Relaxed surfaces of K3Ca12Bi4Se3Br9 (R32)

Miller indices refer to the conventional cell with roughly a = 17.8 Å, c = 10.9 Å. A slab's termination, or an adsorbate's site, needn't be the most stable one. Unless it was free, the lattice is the bulk crystal's, which may come from another functional.

A (02-21) slab (8 Bi, 18 Br, 24 Ca, 6 K and 6 Se atoms), relaxed in r2SCAN with the first 31 atoms held:
62
Lattice="12.5582 0 0 -0.0658 12.5581 0 0 0 25.1705" pbc="T T F"
Se 6.338 0.033 10.919
Br 9.308 3.22 10.911
Ca 9.32 12.529 10.949
Ca 6.279 3.115 10.961
Br 3.145 3.227 11.011
K 12.471 3.172 11.049
Bi 6.213 6.312 11.011
Bi 9.316 9.43 11.011
Ca 6.246 9.509 10.962
Se 12.367 12.498 11.011
K 3.041 12.553 10.973
Ca 3.016 6.361 11.061
Ca 9.41 6.361 11.06
Se 12.492 6.404 11.104
Br 3.105 9.39 11.112
Ca 12.414 9.451 11.073
Br 6.145 3.217 14.104
Bi 3.111 6.295 14.13
Br 9.322 6.396 14.09
Br 6.213 9.381 14.096
Ca 9.444 9.435 14.059
Ca 12.427 12.525 14.093
Br 3.069 0.016 14.205
K 6.3 0.054 14.151
Br 0.068 3.109 14.212
Ca 3.107 3.247 14.243
Ca 6.18 6.246 14.208
Ca 0.012 6.357 14.151
Ca 2.982 9.343 14.151
Bi 12.492 9.456 14.172
Br 9.398 12.474 14.198
Bi 9.476 0.097 7.527
Bi 6.142 3.166 7.582
Br 2.868 0.277 7.752
Br 0.132 3.092 7.769
Br 9.282 6.277 7.8
Br 6.347 9.407 7.83
Ca 9.178 3.101 7.914
K -0.031 6.41 7.885
Ca 3.161 3.152 8.02
Br 3.113 6.094 7.995
Ca 6.145 6.233 8.034
Ca 9.368 9.632 8.015
Br 12.392 9.606 7.965
Ca 6.417 0.101 8.055
Ca 12.464 0.015 8.202
Se 6.163 6.123 17.095
Br 9.376 9.559 17.059
Ca 9.336 0.125 17.187
Ca 0.065 3.209 17.238
Ca 6.208 3.151 17.194
Ca 3.141 6.146 17.177
Se 0.067 6.312 17.173
Ca 12.485 9.372 17.185
Br 3.041 9.494 17.183
Ca 3.185 0.108 17.303
Se 6.378 0.172 17.338
Br 9.324 3.04 17.312
Bi 12.488 0 17.422
Bi 3.141 3.111 17.437
K 9.371 6.246 17.467
K 6.23 9.404 17.59

A (10-10) slab (8 Bi, 18 Br, 24 Ca, 6 K and 6 Se atoms), relaxed in r2SCAN with the first 24 atoms held:
62
Lattice="10.9326 0 0 0 17.7134 0 0 0 28.2885" pbc="T T F"
Ca 9.11 2.258 12.79
Ca 9.143 6.567 12.829
Bi 3.644 2.199 12.892
Br 3.765 6.605 12.876
Br 3.765 11.098 12.893
Br 3.644 15.538 12.933
K 9.11 15.526 12.912
Ca 9.143 11.077 12.95
Se 0 4.363 14.031
Ca 5.466 4.364 14.032
Br 0.121 0.01 14.107
Ca 5.499 0.07 14.097
Ca 5.433 8.927 14.191
Br 10.812 8.867 14.182
Se 0 13.22 14.258
Ca 5.466 13.22 14.257
Ca 1.789 2.22 15.339
Br 7.168 2.242 15.395
K 1.822 6.669 15.376
Br 7.288 6.681 15.356
Bi 7.288 11.056 15.397
Br 7.168 15.462 15.412
Ca 1.822 11.115 15.498
Ca 1.789 15.423 15.46
Br 7.481 2.094 7.975
Ca 2.514 2.531 8.307
Br 3.806 0.097 9.001
Ca 9.182 4.452 9.318
Se 3.907 4.595 9.252
Ca 9.05 0.191 9.463
Bi 0.164 2.236 10.102
Br 0.077 15.761 10.208
K 5.587 15.458 10.31
Ca 5.568 2.307 10.409
Br 0.06 6.426 10.401
Ca 5.55 6.68 10.556
Bi 7.385 8.901 11.521
Ca 1.887 0.096 11.584
Se 7.297 0.103 11.629
Bi 7.335 4.438 11.629
Ca 1.904 4.474 11.61
K 1.723 13.191 11.602
Br 7.191 13.279 11.839
Br 3.742 4.422 16.45
K 9.21 4.334 16.686
Se 3.635 8.96 16.659
Ca 9.045 8.952 16.705
Bi 3.597 13.295 16.66
Ca 9.029 13.33 16.679
Bi 3.548 0.044 16.767
Ca 5.382 15.536 17.732
Ca 5.364 11.164 17.88
Br 10.872 15.283 17.887
K 5.346 6.601 17.978
Br 10.855 6.904 18.081
Bi 10.769 11.092 18.187
Ca 1.883 9.048 18.825
Ca 1.751 13.309 18.971
Se 7.025 13.452 19.036
Br 7.126 8.954 19.287
Ca 8.418 11.388 19.981
Br 3.451 10.951 20.314

A (12-32) slab (12 Bi, 27 Br, 36 Ca, 9 K and 9 Se atoms), relaxed in r2SCAN with the first 39 atoms held:
93
Lattice="12.5582 0 0 -6.2133 19.825 0 0 0 27.6271" pbc="T T F"
Br 3.108 2.951 11.713
Ca 6.357 2.997 11.769
Bi 9.456 2.958 11.821
Ca 0.099 12.862 11.757
Bi 3.168 12.884 11.847
Ca 6.267 12.949 11.847
Ca -0.033 3.017 11.892
Br -3.043 12.966 11.917
K 3.172 5.908 12.846
Se 6.404 5.868 12.793
Ca 3.297 15.781 12.793
Bi 6.345 15.895 12.809
Se -0.059 5.927 12.91
Ca 9.452 5.878 12.861
Ca -3.165 15.84 12.909
Br 0.066 15.799 12.856
Br -3.119 18.766 13.74
Ca 0 8.864 13.846
K 6.366 8.946 13.78
Br 3.135 8.985 13.834
K 0.044 18.882 13.828
Br 3.276 18.863 13.764
Br 9.53 8.947 13.926
Ca 6.41 18.781 13.855
Br -0.068 1.974 14.738
Ca 9.452 2.115 14.752
Bi 0.066 11.912 14.811
Ca -3.131 11.974 14.78
Ca 3.263 11.974 14.779
Se 6.345 12.028 14.752
Br 6.413 2.042 14.874
Ca 6.378 4.948 15.735
Br 3.174 14.863 15.69
Ca 6.423 14.909 15.746
Ca -0.012 5.036 15.825
Bi 9.447 4.97 15.825
Bi -3.036 14.87 15.798
Br 3.237 5.053 15.895
Ca 0.033 14.929 15.87
Bi 3.117 0.875 7.418
Br 9.512 1.258 7.834
Ca 0.137 1.159 8.053
Ca 6.108 1.308 8.089
Bi 6.21 4.308 8.561
K -3.061 13.725 8.652
Ca 3.216 3.674 8.774
Br 0.031 4.03 8.81
Ca 9.22 4.031 9.01
Se 0.306 13.787 9.027
Se 6.076 14.054 8.972
Ca 3.161 14.061 9.071
K -0.007 16.873 9.501
Br 3.257 7.248 9.844
K -0.051 7.044 9.858
Ca 6.387 16.693 9.916
Br 9.295 6.89 9.955
Br 3.206 16.966 9.971
Br -3.115 16.798 10.099
Ca 6.299 6.882 10.167
Ca -3.028 19.809 10.484
Ca 9.371 0.09 10.75
Se 6.28 0.16 10.715
Br 6.065 9.807 10.679
Bi 6.349 19.804 10.819
Br 0.259 9.886 11.057
Ca 3.178 9.958 11.074
Se 6.556 17.796 16.576
Ca -3.09 17.893 16.58
Ca 9.565 7.825 16.9
Bi 0.064 7.982 16.92
Se -0.096 17.812 16.853
Br 6.33 7.83 16.987
K 3.294 17.694 17.116
Ca 3.128 7.856 17.33
Br 9.33 1.009 17.545
Ca 6.199 0.772 17.562
Br 3.152 10.838 17.558
Ca 0.201 10.96 17.639
Br 3.285 0.836 17.77
Br -3.084 10.791 17.773
K 0.072 0.797 17.932
K 6.23 11.053 17.893
Ca -3.06 13.634 18.483
Se 0.036 3.877 18.639
Ca 9.503 3.88 18.63
Bi 6.337 3.552 18.845
Ca 3.162 3.98 18.754
Br 6.754 13.999 18.851
Br -0.261 13.513 18.973
Ca 0.256 6.486 19.618
Ca 6.212 6.383 19.741
Br 9.334 6.778 19.752
Bi 3.241 6.839 20.253

A (13-41) slab (12 Bi, 27 Br, 36 Ca, 9 K and 9 Se atoms), relaxed in r2SCAN with the first 46 atoms held:
93
Lattice="12.5582 0 0 6.1476 19.887 0 0 0 28.5072" pbc="T T F"
Br 12.425 0.114 11.745
Se 6.088 9.897 11.741
Ca 15.599 9.946 11.692
K 9.32 9.961 11.722
Se 12.552 10.015 11.682
Br 12.495 19.864 11.813
Ca 9.386 0.099 11.886
Bi 9.39 3.027 12.741
Br 3.043 3.135 12.735
Ca 12.492 12.925 12.696
Br 15.521 13.04 12.681
Ca 12.459 2.955 12.8
Ca 6.291 3.079 12.781
K 6.126 12.952 12.797
Br 9.358 13.016 12.779
Ca 9.261 5.912 13.724
Ca 3.165 6.029 13.665
Br 12.492 5.965 13.684
Bi 6.213 6.012 13.779
Bi 12.427 15.943 13.753
Ca 9.23 15.973 13.815
Ca 15.624 15.974 13.815
Se 6.148 16.001 13.87
Ca 6.148 8.949 14.674
Bi 15.529 18.902 14.737
Ca 12.46 18.992 14.715
Br 3.119 8.868 14.756
Br 9.282 8.961 14.795
K 12.514 9.014 14.756
Br 9.318 18.832 14.819
Ca 6.069 18.902 14.802
Se 6.338 2.043 15.647
Se 12.433 1.926 15.706
K 3.107 1.99 15.687
Ca 9.386 1.975 15.657
Br 12.359 12.03 15.71
Br 6.281 11.893 15.778
Ca 9.32 12.015 15.851
Br 9.308 5.069 16.646
Br 3.145 5.044 16.743
Ca 6.279 4.954 16.661
Bi 9.324 14.943 16.706
Ca 6.226 14.995 16.746
Br 15.535 15.051 16.7
K 12.471 4.98 16.762
Ca 12.394 14.871 16.765
Br 12.675 8.364 7.818
Br 6.053 8.14 7.968
Ca 3.08 8.335 8.045
Bi 15.745 11.301 8.56
Br 9.1 11.294 8.78
Ca 12.666 11.033 9.011
Ca 6.158 10.83 9.088
Bi 12.451 3.855 9.649
Bi 12.354 14.117 9.556
Br 6.387 13.974 9.7
Ca 15.389 13.98 9.829
Ca 3.079 4.062 9.932
Ca 9.286 4.138 9.898
Ca 9.371 13.927 9.897
Se 6.195 4.034 9.977
Ca 12.48 6.911 10.421
Ca 6.106 6.864 10.719
K 6.185 17.057 10.733
Bi 2.992 7.002 10.776
Br 15.477 16.993 10.761
Br 9.366 6.937 10.874
Br 9.314 16.727 10.893
Ca 12.312 16.875 10.91
Ca 3.001 7.996 17.622
Ca 9.406 8.021 17.717
Ca 15.62 17.945 17.688
Se 12.587 8.038 17.813
Ca 9.228 17.802 17.805
Bi 6.155 7.814 17.923
Bi 6.145 17.907 17.853
Br 12.427 17.938 17.943
Ca 12.556 0.937 18.272
Ca 6.289 10.856 18.611
Ca 12.429 10.88 18.551
Br 9.602 1.066 18.665
K 6.251 1.197 18.697
Br 15.527 10.695 18.704
Br 2.945 0.8 18.8
Bi 9.367 10.798 18.837
Se 12.392 13.718 19.444
Se 6.24 13.712 19.508
Ca 9.396 13.737 19.512
K 15.561 13.669 19.725
Ca 6.152 16.293 20.382
Br 15.776 16.862 20.627
Br 9.102 16.588 20.771
K 12.472 16.423 20.92
